Computed properties of K3RbSeO4 (R3m)

This crystal was modelled from Rb4SeS4 (P-43m; itself a randomly generated crystal) by replacing 75% of the Rb by K in an ordered pattern, then replacing S by O.

The geometry is from PBE (GPAW, 800 eV cutoff) under symmetry constraints. Single-point runs followed with the hybrid HSE06+D3(BJ) (VASP). Values from the machine-learned potential MACE-MPA-0 follow a separate relaxation.

Computing times, on virtual CPUs of a shared server
Method | k-points | One run
PBE (GPAW) | 4×4×4 | 3.4 min on 2 CPUs
revTPSS (VASP) | 4×4×4 | not given
HSE06+D3(BJ) (VASP) | 2×2×2 | not given
MACE-MPA-0 | n/a | under 1 s on 1 CPU
One run is the wall time to compute the 9-atom cell from scratch, at fixed geometry with those k-points, plus any analysis of its bands, orbitals and charges, which differs between methods.

An atom moved by 1.7 Å as the cell relaxed, so its bonds may not be those that it was built with. The cell's proportions changed by 32% as it relaxed. A machine-learned potential finds that this structure, once disturbed, distorts and gains at least 103 meV per atom.

{"space_group": "R3m (No. 160, hexagonal axes)", "abc_angstrom": [7.76, 7.76, 12.267], "angles": [90, 90, 120], "sites": [["O", "3a", 0, 0, 0.1251], ["O", "9b", 0.0989, 0.5495, 0.288], ["Se", "3a", 0, 0, 0.5646], ["K", "9b", 0.1642, 0.3283, 0.0388], ["Rb", "3a", 0, 0, 0.8299]]}

Property | Method and value
Band gap (eV) | PBE gives 1.69, HSE06+D3(BJ) gives 2.82
Formation energy (eV/atom) | PBE gives −1.146, MACE-MPA-0 gives −1.269
Volume per atom (Å³) | PBE gives 23.69, MACE-MPA-0 gives 25.41
Harmonic-mean electron mass (m_e) | PBE gives 2.533

In PBE the gap is nearly direct; the valence edge is mainly O p. In VASP, PBE gives a harmonic-mean electron mass of 2.934 m_e.

At 0 K, MACE-MPA-0 finds almost no stiffness against one strain.